Relaxed structures: Al3Hf on amorphous HfSiO4

The learned potential PET-MAD made the oxide and the electrode by melting and quenching. DFT then relaxed the atoms toward forces of 0.1 eV/Å.

A periodic stack of oxide and electrode (Al50Hf36O76Si19), relaxed in r2SCAN:
181
Lattice="10.5 0 0 0 10.5 0 0 0 27.406" pbc="T T T"
Si 10.275 1.625 0.345
O 2.148 9.052 0.345
O 7.317 7.304 0.417
Hf 9.36 8.23 0.723
O 5.207 9.116 0.69
O 10.3 6.554 1.085
O 5.883 4.848 1.229
O 3.907 6.595 1.207
Si 6.49 8.379 1.337
Hf 5.873 0.749 1.382
O 7.529 9.649 1.451
O 3.693 0.759 1.645
O 3.284 3.979 1.618
Si 4.338 5.189 1.818
O 10.372 1.494 1.947
Hf 1.705 10.3 1.891
O 8.784 4.591 2.028
O 10.241 9.467 2.01
O 7.641 1.605 2.412
Hf 7.113 3.616 2.441
Si 9.675 5.876 2.414
O 5.41 2.408 2.528
Hf 3.484 2.383 2.808
O 8.709 7.187 2.8
O 6.234 7.843 2.845
Hf 8.992 0.325 3.122
O 2.281 8.874 3.107
O 4.458 5.276 3.44
O 1.896 1.079 3.564
O 0.17 5.659 3.65
Si 7.581 7.86 3.795
O 8.057 9.337 4.125
O 7.011 4.349 4.208
Si 2.562 8.512 4.646
O 3.827 2.001 4.772
O 3.834 7.5 4.778
O 9.508 1.089 4.857
Si 4.016 5.898 4.873
O 7.368 6.881 5.041
Si 2.618 0.981 5.072
O 1.296 7.751 5.338
O 2.631 5.207 5.362
Si 6.791 5.407 5.405
O 2.948 9.92 5.391
Hf 0.818 5.854 5.479
O 10.174 3.959 5.764
O 5.251 5.524 5.846
O 1.627 1.538 6.215
Hf 10.243 1.875 6.447
O 7.685 4.905 6.641
Si 9.21 4.544 6.963
O 10.096 5.862 7.37
O 9.165 3.174 7.811
Al 3.449 8.905 8.35
Al 1.837 0.528 8.847
Al 4.075 3.704 9.044
Al 9.696 0.538 9.151
Al 4.449 0.721 9.183
Al 6.316 4.897 9.219
Al 9.826 6.415 9.218
Al 0.895 8.628 9.233
Al 7.002 7.442 9.308
Al 4.373 6.754 9.393
Al 8.508 3.187 9.499
Al 6.974 10.438 9.756
Al 2.184 5.13 10.03
Hf 5.992 2.482 10.737
Hf 8.922 8.727 10.781
Hf 2.527 2.275 10.924
Al 3.037 8.976 11.014
Al 0.095 4.046 11.082
Hf 8.099 5.439 11.297
Al 0.686 10.366 11.44
Hf 0.774 7.082 11.635
Hf 9.006 1.834 11.72
Hf 4.699 5.065 11.79
Hf 5.816 7.992 11.944
Al 4.711 0.244 11.974
Al 7.273 10.368 12.462
Al 1.996 4.682 12.984
Al 4.263 2.555 13.146
Al 3.275 7.168 13.122
Al 6.961 3.401 13.154
Al 8.889 7.346 13.224
Al 0.877 2.185 13.351
Hf 2.485 10.255 13.683
Hf 9.661 4.597 13.896
Al 6.774 5.979 13.914
Hf 9.793 9.935 13.945
Al 0.725 6.892 14.448
Al 8.645 1.989 14.632
Al 4.153 4.945 14.708
Hf 5.892 0.79 14.822
Al 4.72 8.639 14.778
Al 7.299 8.705 14.814
Al 3.466 2.476 15.614
Al 1.074 9.072 15.922
Hf 0.804 1.38 16.003
Hf 6.527 3.883 15.989
Al 2.88 6.906 16.019
Hf 1.364 4.44 16.085
Hf 8.972 6.818 16.328
Al 5.835 6.706 16.411
Al 3.475 10.395 16.355
Al 9.239 3.698 16.694
Al 7.797 1.375 17.132
Al 9.324 9.661 17.349
Hf 6.252 9.435 17.365
Al 4.234 4.63 17.524
Al 5.227 1.825 17.652
Al 0.911 7.546 18.051
Al 7.349 5.376 18.231
Al 3.827 7.91 18.228
Al 2.47 2.382 18.256
Al 1.415 10.246 18.431
Al 10.099 1.801 18.56
Al 10.181 5.299 18.553
Al 3.958 0.014 18.988
Al 2.343 5.553 19.041
O 6.468 6.054 19.675
Al 0.784 3.416 20.147
O 6.929 8.965 20.182
Si 6.781 7.385 20.548
O 4.323 10.409 20.75
O 2.558 5.888 21.015
O 5.574 3.799 21.107
Hf 4.655 5.571 21.117
O 5.409 7.44 21.444
O 9.957 8.78 21.412
O 8.197 2.951 21.509
O 8.017 6.906 21.486
Hf 6.075 9.822 21.837
O 1.86 10.063 21.757
Si 3.23 0.326 21.89
O 6.401 1.235 21.916
Si 6.609 2.877 21.888
O 10.471 6.235 21.928
O 1.165 3.928 21.97
Si 9.412 7.428 22.022
Si 1.41 5.549 22.117
O 3.084 1.883 22.279
O 0.207 1.494 22.614
Hf 0.184 9.952 22.835
Hf 8.817 1.97 23.123
O 4.385 5.428 23.054
O 4.181 10.121 23.12
O 6.772 8.843 23.434
Hf 1.695 2.581 23.541
O 6.724 3.155 23.513
O 1.804 5.964 23.631
O 9.253 7.796 23.685
O 1.217 8.727 24.207
Si 7.778 8.144 24.448
O 9.997 3.119 24.49
Si 3.834 0.186 24.626
O 2.293 0.806 24.595
O 2.61 3.725 24.837
Hf 3.651 5.382 24.834
O 10.216 0.152 24.937
O 7.873 1.311 24.935
O 4.891 1.28 25.012
O 7.435 6.726 25.091
Hf 0.652 6.941 25.07
Hf 6.261 2.616 25.407
Si 8.768 0.18 25.652
O 10.078 5.426 25.737
O 8.053 9.215 25.688
O 3.563 9.487 25.678
Si 9.516 3.929 25.834
O 5.25 4.326 25.759
Hf 1.428 9.859 25.94
O 2.382 6.738 26.012
O 4.949 6.786 26.011
O 7.871 4.042 26.094
Hf 6.569 5.721 26.524
O 10.474 8.367 26.486
O 10.088 3.091 27.126
O 9.086 0.611 27.193
Hf 3.701 7.895 27.161
O 1.171 0.883 27.333
O 6.273 1.783 27.306

A periodic stack of oxide and electrode (Al50Hf36O76Si19), relaxed in r2SCAN:
181
Lattice="10.5 0 0 0 10.5 0 0 0 27.3034" pbc="T T T"
O 10.269 8.623 0.018
Hf 9.743 4.043 0.133
O 4.386 7.568 0.148
O 1.219 3.817 0.459
O 2.286 9.739 0.585
O 4.887 0.128 0.661
O 8.665 0.302 0.669
O 1.567 6.827 0.704
O 3.67 4.617 0.805
O 3.159 2.008 1.19
O 7.35 8.115 1.206
Hf 5.547 8.745 1.21
Si 2.551 3.564 1.305
Hf 0.982 8.605 1.495
Hf 8.436 6.604 1.731
O 9.804 2.392 1.753
Si 9.478 0.83 1.951
O 9.412 4.755 2.109
Hf 4.864 1.45 2.283
O 5.877 3.085 2.295
O 6.824 5.631 2.449
O 0.256 10.441 2.373
O 6.225 10.437 2.736
O 4.658 8.073 2.843
O 2.296 3.769 2.886
O 9.833 7.716 2.852
O 8.578 0.921 3.34
Si 6.348 4.33 3.268
O 2.296 9.117 3.398
Hf 9.436 3.414 3.541
Si 7.361 10.432 3.89
Si 3.616 8.312 3.999
O 4.08 1.295 4.08
O 7.625 3.745 4.101
O 7.871 8.92 4.116
O 0.856 2.043 4.286
Si 1.65 3.509 4.333
O 5.114 4.618 4.296
Hf 1.205 0.034 4.391
Si 9.325 8.22 4.357
O 0.337 4.441 4.56
O 3.022 6.998 4.74
O 10.273 9.386 4.939
O 6.821 0.616 5.239
O 4.291 9.237 5.196
O 9.211 6.942 5.303
O 2.828 3.624 5.404
Si 4.35 4.192 5.659
Hf 5.041 1.104 5.804
O 2.154 10.278 6.101
Si 2.918 6.568 6.324
O 5.124 2.964 6.366
O 4.127 5.507 6.587
Si 3.425 9.423 6.621
O 1.487 5.963 6.658
Hf 10.013 5.918 6.779
O 9.01 4.266 6.868
O 3.189 7.94 7.184
O 4.425 10.449 7.386
Al 8.328 4.002 8.486
Al 10.373 8.155 8.883
Al 8.146 9.582 8.975
Al 8.2 6.679 9.152
Al 5.89 7.925 9.173
Al 1.974 1.423 9.493
Al 10.071 2.535 9.634
Al 1.942 4.126 9.604
Al 4.612 0.047 9.707
Al 7.266 1.59 9.824
Al 2.044 9.321 9.892
Al 4.392 5.51 10.231
Al 1.664 6.852 10.46
Hf 9.93 5.113 10.847
Hf 4.224 2.712 10.944
Al 6.85 4.042 10.901
Hf 10.015 0.13 10.994
Al 6.951 9.293 11.272
Al 6.77 6.649 11.425
Hf 4.222 8.051 11.456
Hf 9.341 7.859 11.654
Al 1.022 2.773 11.856
Al 2.543 0.603 11.975
Al 2.495 4.96 12.177
Al 8.931 2.675 12.365
Al 5.116 0 12.58
Al 1.545 8.851 12.733
Al 6.083 2.364 13.039
Hf 5.121 5.072 13.146
Al 8.292 5.421 13.278
Al 8.167 0.226 13.408
Al 0.49 6.543 13.488
Al 3.017 2.743 13.704
Hf 6.953 8.042 13.848
Hf 0.43 1.057 14.171
Al 9.856 8.891 14.196
Al 4.199 7.63 14.46
Hf 0.15 4.042 14.552
Al 2.681 5.376 14.723
Hf 3.236 10.409 14.691
Hf 7.953 2.727 14.997
Hf 6.043 0.284 15.34
Al 6.673 5.473 15.455
Al 5.099 3.2 15.564
Hf 1.621 8.078 15.761
Hf 9.143 6.809 15.89
Hf 8.725 10.036 16.422
Hf 2.379 2.939 16.47
Al 6.527 7.996 16.522
Al 10.138 1.977 16.722
Al 4.096 8.931 16.825
Al 1.459 0.14 16.881
Hf 4.188 5.981 16.937
Al 1.17 5.55 16.982
Al 8.911 4.211 17.138
Al 4.138 1.06 17.413
Al 7.073 2.003 17.583
Al 0.082 8.157 18.109
Al 6.77 5.471 18.231
Al 4.781 3.496 18.33
Al 6.211 10.1 18.27
Al 0.549 3.476 18.597
Al 2.501 7.372 18.728
Al 7.98 7.922 18.717
Al 5.266 7.738 18.985
Al 9.515 5.782 19.063
O 9.324 9.132 19.199
Al 2.645 4.806 19.282
O 0.029 0.5 20.496
Si 9.783 9.577 20.718
O 9.839 5.503 20.888
Hf 1.144 6.717 21.269
O 0.285 8.43 21.255
O 9.995 2.874 21.41
O 7.579 4.071 21.365
O 4.75 2.198 21.55
O 2.005 1.971 21.572
Si 0.431 1.562 21.657
Si 9.139 4.236 21.704
O 8.563 9.537 21.762
Si 3.427 1.673 22.306
Hf 5.839 3.711 22.257
O 4.64 5.203 22.645
O 2.527 7.662 22.62
O 3.436 0.088 22.666
O 0.117 0.711 23.011
O 1.336 5.39 23.076
O 9.327 4.62 23.269
O 3.509 2.585 23.684
Hf 3.231 6.068 23.681
Hf 8.46 9.06 23.671
O 6.764 10.171 23.889
O 6.543 3.432 24.044
Si 0.264 4.515 24.009
O 7.248 7.482 23.97
Hf 3.114 9.189 23.954
O 0.741 2.997 24.058
O 4.566 7.675 24.319
O 9.941 7.91 24.412
Hf 0.494 1.2 24.876
Si 6.05 7.41 25.027
Si 3.338 3.049 25.217
O 1.878 10.178 25.163
O 9.217 10.43 25.22
O 3.174 4.679 25.27
Si 6.107 10.252 25.327
O 4.47 10.374 25.285
O 2.176 7.111 25.36
O 0.091 5.051 25.532
O 5.898 5.95 25.74
O 2.212 2.084 25.91
Hf 6.251 3.97 25.873
Hf 0.146 7.151 26.033
O 6.301 8.746 26.04
O 4.664 2.719 26.102
O 6.951 0.895 26.168
O 9.661 2.061 26.293
Si 8.568 0.82 26.433
Hf 3.221 0.526 26.858
O 7.781 3.704 26.975
Hf 3.138 6.205 27.026
O 9.238 6.099 27.283

A periodic stack of oxide and electrode (Al50Hf36O76Si19), relaxed in r2SCAN:
181
Lattice="10.5 0 0 0 10.5 0 0 0 27.013" pbc="T T T"
Hf 8.066 2.933 0.254
Hf 0.813 1.899 0.503
O 2.977 5.443 0.744
Hf 9.89 6.519 0.729
Si 1.912 9.038 0.823
O 7.789 9.765 0.898
O 0.863 7.853 1.011
O 9.474 1.978 1.22
O 2.48 2.542 1.329
O 5.175 7.185 1.52
Si 4.868 8.77 1.479
O 1.13 10.406 1.498
O 8.453 7.282 1.694
O 3.289 9 1.684
O 4.819 3.647 2.063
O 10.457 5.239 2.097
O 7.553 3.262 2.296
Hf 4.091 5.795 2.283
Si 3.499 2.696 2.551
O 5.747 9.494 2.622
Hf 7.896 8.87 2.744
Si 6.177 3.712 3.017
O 4.058 1.341 3.131
O 9.781 9.322 3.128
Si 0.532 10.292 3.121
O 6.112 5.315 3.317
O 0.092 1.296 3.503
O 7.549 0.449 3.634
O 2.922 3.776 3.633
O 3.032 6.782 3.551
Hf 8.742 1.981 3.678
Si 10.227 5.373 3.689
O 8.66 5.311 4.039
O 1.757 9.814 4.026
Hf 5.508 0.495 4.208
O 7.233 7.561 4.231
O 6.053 2.767 4.291
O 0.395 4.027 4.346
O 0.477 6.681 4.296
Si 7.233 5.99 4.474
Si 2.021 6.752 4.814
O 4.252 9.646 4.902
Si 1.918 3.915 4.957
Si 2.711 9.542 5.309
O 8.43 2.422 5.546
O 2.31 5.36 5.589
O 6.767 5.181 5.781
O 2.293 8.017 5.795
O 2.09 2.758 6.013
O 5.733 1.148 6.163
Hf 6.568 3.267 6.433
O 2.448 0.068 6.531
Al 8.804 9.394 6.772
O 4.658 3.345 7.119
Hf 9.14 1.626 7.387
Hf 3.922 1.387 7.531
Al 1.19 2.902 7.614
Al 6.598 0.438 7.746
Al 1.347 0.327 8.011
Al 9.375 4.355 8.222
Al 1.699 7.837 8.37
Al 9.71 6.944 8.71
Al 4.841 9.169 8.674
Al 4.141 3.944 8.772
Al 7.419 8.512 8.856
Al 1.392 5.13 9.002
Al 10.083 9.538 9.189
Al 7.224 3.136 9.402
Al 3.717 6.612 9.665
Al 7.355 5.943 9.805
Al 8.114 0.578 10.122
Hf 2.325 2.142 10.142
Al 9.93 2.568 10.173
Hf 5.186 1.179 10.356
Hf 2.701 9.55 10.426
Al 1.094 7.305 11.068
Hf 5.818 7.967 11.105
Hf 5.202 4.521 11.24
Hf 9.798 5.181 11.238
Al 0.304 0.303 11.506
Al 2.261 4.727 11.459
Hf 8.974 8.293 11.46
Al 3.373 7.184 12.303
Al 6.953 10.46 12.278
Hf 7.847 2.788 12.398
Al 7.479 5.946 12.522
Al 2.688 1.056 12.638
Al 4.482 9.731 12.782
Hf 0.351 2.993 12.881
Al 5.204 1.988 13.035
Al 1.106 5.78 13.64
Hf 1.551 8.971 13.629
Al 5.24 6.095 13.663
Al 6.938 8.424 13.784
Hf 9.303 10.408 13.859
Hf 3.089 3.568 13.951
Al 9.496 7.54 14.208
Al 8.961 4.824 14.368
Al 1.138 1.201 14.82
Al 6.875 0.863 14.875
Al 4.188 8.233 15.016
Hf 6.109 3.743 15.098
Al 9.03 2.374 15.27
Hf 3.989 0.741 15.392
Al 3.907 5.53 15.787
Al 1.637 7.073 16.049
Hf 0.904 3.962 16.053
Hf 6.734 6.692 16.051
Al 8.193 9.131 16.249
Al 0.233 9.505 16.264
Al 9.622 6.384 16.684
Al 3.627 3.105 16.827
Al 5.702 9.474 16.918
Al 2.722 9.342 17.131
Al 8.365 4.161 17.173
Al 1.722 1.301 17.357
Al 5.948 1.826 17.442
Al 4.327 7.292 17.746
Al 5.422 4.828 17.892
Al 2.503 5.196 18.094
Al 7.022 3.438 19.298
O 1.901 5.316 19.748
O 0.678 7.75 20.388
Si 1.055 6.217 20.734
O 6.199 9.403 20.88
O 8.971 9.223 20.952
O 3.48 10.211 21.045
O 7.097 3.994 21.142
O 10.194 5.392 21.138
O 0.87 10.22 21.337
Si 0.004 8.858 21.397
O 7.584 7.059 21.485
Si 7.547 8.682 21.488
O 2.127 2.088 21.552
O 4.387 7.677 21.616
Si 4.694 9.255 21.561
Si 2.232 0.476 21.769
Hf 8.423 5.311 21.938
O 5.517 1.712 22.149
O 1.972 6.125 22.143
O 3.933 4.412 22.394
Hf 2.03 3.85 22.497
Hf 5.738 3.547 22.596
O 0.009 8.135 22.862
O 8.192 1.088 23.058
O 7.358 8.989 23.106
O 4.841 9.754 23.125
Hf 4.099 6.472 23.161
O 8.788 3.666 23.252
O 6.038 5.621 23.357
O 2.317 0.319 23.458
Hf 6.354 0.556 23.601
O 0.158 1.828 23.553
O 0.643 4.787 23.722
Si 9.086 2.149 23.781
O 2.711 8.071 23.846
O 8.645 6.063 23.893
Hf 1.098 6.895 23.981
O 2.396 2.872 24.231
Hf 7.059 7.313 24.186
Si 1.549 1.477 24.328
O 6.159 2.67 24.444
O 5.085 7.645 24.628
O 2.865 5.694 24.665
Hf 9.644 4.631 25.046
Hf 3.882 9.296 24.975
O 4.604 0.812 25.197
O 8.943 2.528 25.403
O 7.069 10.41 25.382
O 0.111 6.381 25.721
O 1.255 1.019 25.828
Si 5.257 2.204 25.76
O 7.531 7.914 25.986
O 4.206 3.34 26.137
Hf 2.603 4.417 26.134
O 2.422 9.195 26.321
O 0.732 3.664 26.442
Si 7.019 9.363 26.586
O 8.614 4.825 26.833
O 6.306 2.128 26.99
O 5.338 9.231 26.952

A periodic stack of oxide and electrode (Al50Hf36O76Si19), relaxed in r2SCAN:
181
Lattice="10.5 0 0 0 10.5 0 0 0 26.6979" pbc="T T T"
O 5.249 5.839 0.079
Si 5.828 7.332 0.078
O 9.002 2.397 0.193
Si 0.031 1.963 0.392
O 3.567 3.59 0.371
O 9.343 6.829 0.485
O 0.096 0.352 0.589
O 3.147 0.002 0.726
O 6.335 2.726 0.778
O 1.329 4.984 0.796
Hf 4.612 1.769 0.897
Si 7.851 3.008 1.159
Hf 0.582 6.741 1.23
O 8.166 4.552 1.347
O 6.445 7.608 1.585
O 9.044 9.087 1.57
O 0.561 2.578 1.838
O 1.214 8.941 1.922
Si 10.335 9.938 1.89
O 3.235 5.881 2.036
Si 2.764 9.675 2.098
O 5.819 0.537 2.243
Hf 2.398 3.751 2.227
Hf 8.069 6.337 2.17
O 3.913 8.606 2.321
O 3.432 2.151 2.446
O 8.106 2.118 2.627
O 9.996 6.309 2.948
O 10.291 0.294 3.271
Si 6.776 1.276 3.324
Hf 5.568 8.518 3.418
O 7.197 5.278 3.637
O 2.519 10.422 3.563
Hf 10.159 2.515 3.717
Si 3.462 6.051 3.682
O 1.011 4.064 3.808
O 7.62 7.873 3.775
O 3.422 4.437 4.013
O 4.782 6.857 4.107
O 7.425 0.079 4.246
O 2.048 6.684 4.227
O 6.095 2.31 4.319
O 9.214 3.975 4.722
Hf 0.339 5.856 4.8
O 4.778 9.727 4.786
Si 3.433 0.07 5.004
Si 7.856 4.843 5.008
O 10.111 8.294 4.952
O 0.948 1.807 5.066
Si 8.538 7.861 5.096
Hf 0.521 10.216 5.157
O 3.736 1.613 5.495
O 8.697 6.268 5.54
Hf 2.412 3.284 5.632
Si 7.805 0.009 5.85
O 9.35 0.448 5.954
O 2.285 9.963 5.986
O 6.945 4.142 6.091
Hf 5.605 2.695 6.227
O 7.771 8.852 6.165
O 1.127 4.759 6.299
O 4.133 4.061 6.453
O 6.75 0.87 6.725
Al 1.027 4.995 8.109
Al 4.079 4.981 8.076
Al 7.543 8.418 8.392
Al 8.728 4.845 8.542
Al 2.472 7.359 8.515
Al 6.677 0.413 8.653
Al 10.261 7.544 8.678
Al 4.947 8.073 8.723
Al 2.539 2.742 8.862
Al 6.413 5.787 8.851
Al 4.084 0.519 9.447
Al 5.556 3.046 9.354
Al 1.32 9.668 9.494
Al 8.313 2.408 9.57
Al 0.314 1.641 9.719
Al 2.575 5.308 10.315
Hf 8.949 10.064 10.295
Hf 10.341 4.555 10.723
Hf 8.368 6.917 10.663
Al 6.436 8.947 10.95
Hf 3.338 8.699 11.181
Hf 5.106 6.314 11.344
Al 0.707 7.419 11.271
Hf 6.405 1.247 11.588
Hf 7.297 4.354 11.634
Al 1.668 2.762 11.713
Al 4.397 3.478 11.857
Al 9.186 1.918 12.029
Al 3.616 0.871 12.131
Hf 0.965 0.046 12.382
Al 9.29 8.673 12.689
Hf 2.176 5.263 13.062
Al 9.547 5.926 13.051
Al 5.494 9.538 13.227
Al 7.053 6.98 13.314
Al 3.983 7.428 13.697
Al 1.333 8.122 13.859
Al 7.451 2.914 14.034
Hf 7.984 0.134 14.14
Hf 10.385 3.424 14.145
Al 2.511 2.367 14.166
Hf 5.143 4.864 14.241
Al 5.165 1.626 14.29
Hf 3.138 10.079 14.709
Al 0.297 0.554 14.989
Al 8.822 7.95 15.206
Al 0.4 6.04 15.27
Hf 8.012 5.233 15.633
Hf 5.877 8.158 15.73
Al 2.53 4.425 15.855
Hf 2.867 7.363 16.283
Al 8.685 2.248 16.405
Al 6.114 3.224 16.612
Al 6.368 0.523 16.672
Al 3.788 1.872 16.792
Al 1.071 2.287 16.875
Al 9.014 9.944 16.904
Al 5.285 5.658 16.982
Al 1.483 10.031 17.229
Al 10.236 4.514 17.38
Al 4.182 9.857 17.507
Hf 10.443 7.527 17.629
Al 7.606 7.134 17.78
Al 2.047 5.613 18.554
Al 5.107 7.64 18.612
Al 4.125 3.925 18.735
Al 2.717 8.484 19.166
O 10.108 8.061 19.738
Si 0.844 7.005 20.33
O 8.244 9.845 20.305
O 6.525 1.292 20.374
O 4.63 3.166 20.374
O 0.368 0.073 20.633
Si 9.748 9.422 20.616
O 1.923 8.22 20.863
Si 5.999 2.621 21.132
Si 7.045 10.486 21.186
O 1.652 3.299 21.302
O 7.121 3.728 21.441
O 5.869 9.369 21.376
O 10.456 6.238 21.514
O 2.973 0.55 21.815
Hf 3.291 2.459 21.998
O 9.997 8.868 22.148
Hf 1.397 10.034 22.263
Hf 1.091 4.778 22.43
O 3.124 5.115 22.478
O 5.346 2.216 22.602
O 4.703 7.349 22.643
O 7.522 0.413 22.667
Si 5.867 8.493 22.752
O 7.347 7.892 22.975
Si 4.226 5.949 23.29
Hf 9.267 7.296 23.255
Hf 7.205 4.241 23.36
O 8.703 5.432 23.531
O 0.786 0.828 23.656
O 0.293 3.545 23.735
O 5.476 5.101 23.777
O 0.906 6.577 23.816
O 2.717 2.589 23.91
O 5.319 9.543 23.944
O 2.358 8.878 24.239
Hf 6.616 0.961 24.349
Si 1.158 2.285 24.267
O 7.373 2.734 24.547
O 3.345 6.367 24.685
Si 1.95 7.36 24.717
O 9.732 8.353 24.863
Hf 3.891 9.777 25.393
O 4.847 1 25.646
O 7.637 10.436 25.667
O 7.045 7.56 25.778
O 1.026 2.299 25.902
O 1.84 7.283 26.344
Hf 8.503 8.791 26.254
O 4.615 8.339 26.409
Hf 3.342 5.494 26.683

A periodic stack of oxide and electrode (Al50Hf36O76Si19), relaxed in r2SCAN:
181
Lattice="10.5 0 0 0 10.5 0 0 0 28.0165" pbc="T T T"
O 7.197 9.2 0.029
Hf 8.065 5.793 0.23
O 1.452 9.319 0.229
O 9.404 2.401 0.299
O 4.095 7.865 0.535
Si 5.492 3.429 1.008
O 3.978 4.121 1.034
O 6.646 4.576 1.114
O 9.229 9.961 1.11
Hf 0.605 6.217 1.451
O 2.664 6.069 1.652
Hf 9.589 1.292 1.847
O 9.413 5.161 1.834
Si 1.428 9.369 1.841
O 7.542 7.044 1.928
O 1.315 4.026 2.125
Si 4.276 8.344 2.13
Si 2.864 4.542 2.201
Hf 7.518 9.118 2.169
O 5.634 2.485 2.301
O 0.44 8.126 2.272
O 5.579 9.282 2.321
O 0.878 0.322 2.398
O 2.916 9.172 2.422
O 7.744 0.94 2.665
O 4.494 7.066 3.088
Si 6.84 2.15 3.349
Hf 7.407 5.54 3.379
O 7.737 3.513 3.508
O 10.167 2.206 3.579
O 3.509 4.211 3.634
O 0.816 6.079 3.568
Hf 10.373 4.292 3.722
O 8.577 8.687 3.781
Hf 10.161 7.68 4.328
Hf 1.097 0.976 4.452
O 3.006 1.181 4.457
O 9.042 5.779 4.452
O 1.064 9.352 4.553
O 6.175 1.647 4.716
O 6.244 5.965 4.838
O 1.319 3.665 5.029
Hf 4.533 6.903 5.055
O 4.153 8.874 5.107
Si 2.858 4.218 5.178
O 3.039 5.752 5.63
Hf 4.467 1.486 5.668
O 3.771 3.258 6.106
Si 0.884 9.351 6.232
O 0.569 0.452 6.312
O 10.312 8.147 6.276
Si 3.842 9.115 6.68
O 2.253 8.983 7.006
O 4.373 0.086 7.066
O 4.585 7.725 7.211
Al 4.98 7.078 8.821
Al 7.593 6.527 9.677
Al 9.704 3.503 9.945
Al 8.891 8.713 9.868
Al 7.114 3.242 9.988
Al 2.976 0.357 10.189
Al 9.017 0.785 10.214
Al 5.518 1.187 10.181
Al 2.81 5.407 10.293
Al 6.206 8.946 10.32
Al 0.842 9.375 10.339
Al 10.215 6.568 10.724
Al 3.35 8.24 10.664
Al 3.352 2.814 11.2
Hf 5.379 6.152 11.286
Hf 0.827 1.421 11.881
Hf 0.905 4.227 11.95
Al 8.023 5.027 11.875
Al 7.022 0.16 12.2
Al 8.744 2.559 12.295
Hf 5.891 2.987 12.631
Hf 7.731 7.826 12.598
Al 4.258 0.56 12.655
Al 1.953 6.8 12.655
Al 9.873 9.607 12.66
Al 2.129 9.494 12.844
Al 3.633 4.811 13.135
Al 4.819 8.37 13.056
Al 9.91 5.954 13.591
Al 6.273 5.744 13.931
Hf 2.753 2.373 14.194
Al 10.418 2.99 14.33
Hf 8.426 0.873 14.465
Al 0.775 0.391 14.75
Al 6.535 9.235 14.848
Al 5.563 1.371 14.91
Al 7.421 3.491 15.047
Hf 0.806 8.062 15.024
Al 3.858 6.81 15.12
Hf 3.557 9.715 15.337
Al 4.712 4.014 15.392
Hf 1.566 5.082 15.381
Al 8.51 7.298 15.404
Al 9.404 4.659 16.493
Al 9.278 9.744 16.453
Al 3.744 1.534 16.835
Hf 6.611 5.695 16.762
Hf 0.933 2.28 16.951
Al 8.586 1.927 17.145
Al 5.273 8.118 17.078
Hf 6.399 0.162 17.323
Al 1.373 9.78 17.28
Al 6.115 3.141 17.589
Hf 2.653 7.14 17.698
Hf 10.161 7.436 17.78
Hf 3.271 4.062 17.908
Al 7.558 8.154 18.26
Al 0.742 4.95 18.578
Al 3.842 9.755 18.559
Al 8.331 5.528 19.018
Al 5.163 5.959 18.987
Hf 9.581 10.309 19.156
Al 4.621 1.798 19.331
Al 9.859 2.682 19.399
Al 1.811 1.114 19.531
Al 7.333 1.667 19.53
Al 1.563 8.807 19.691
O 8.019 5.058 20.752
O 5.28 6.045 20.784
O 9.243 9.785 21.21
O 1.764 1.587 21.434
Hf 3.542 5.134 21.385
O 7.637 7.619 21.497
Si 8.947 3.801 21.565
Hf 10.426 0.829 21.971
O 3.679 3.306 22.032
O 10.291 7.414 21.992
Si 8.985 8.36 21.961
O 1.937 5.943 22.079
Hf 6.765 5.95 22.171
O 10.066 4.776 22.289
Si 2.994 1.917 22.446
O 9.368 2.361 22.38
O 4.014 0.673 22.484
Si 0.433 6.067 22.648
O 7.536 4.037 22.803
O 4.812 5.645 23.204
O 6.731 1.584 23.36
O 8.723 8.819 23.509
O 6.094 9.002 23.672
O 0.35 10.436 23.68
Hf 5.38 0.302 23.809
O 2.352 2.006 23.937
Si 7.03 3.034 24.007
O 7.268 6.637 24.037
Si 7.4 8.219 24.183
O 0.452 6.171 24.279
O 5.66 3.673 24.636
O 2.996 4.411 24.576
Si 4.567 4.889 24.638
O 8.087 2.831 25.208
Si 2.325 3.062 25.151
Si 0.537 10.098 25.219
O 5.026 0.973 25.593
O 0.8 3.256 25.607
O 2.091 10.191 25.626
O 0 8.586 25.729
O 7.639 8.659 25.787
O 4.574 5.574 26.119
Hf 0.458 6.607 26.144
O 9.986 0.416 26.248
O 5.006 8.759 26.323
Hf 9.569 3.001 26.426
O 2.386 7.413 26.404
O 3.179 2.632 26.458
O 9.259 4.956 26.806
Si 4.412 1.672 26.905
Si 6.408 8.317 26.903
Hf 3.159 9.354 27.045
Hf 9.204 9.262 27.248
O 6.686 6.78 27.273
O 1.393 5.521 27.623
Hf 3.385 6.164 27.581
O 5.546 2.592 27.654
O 3.862 0.517 27.878
O 9.701 7.283 27.867
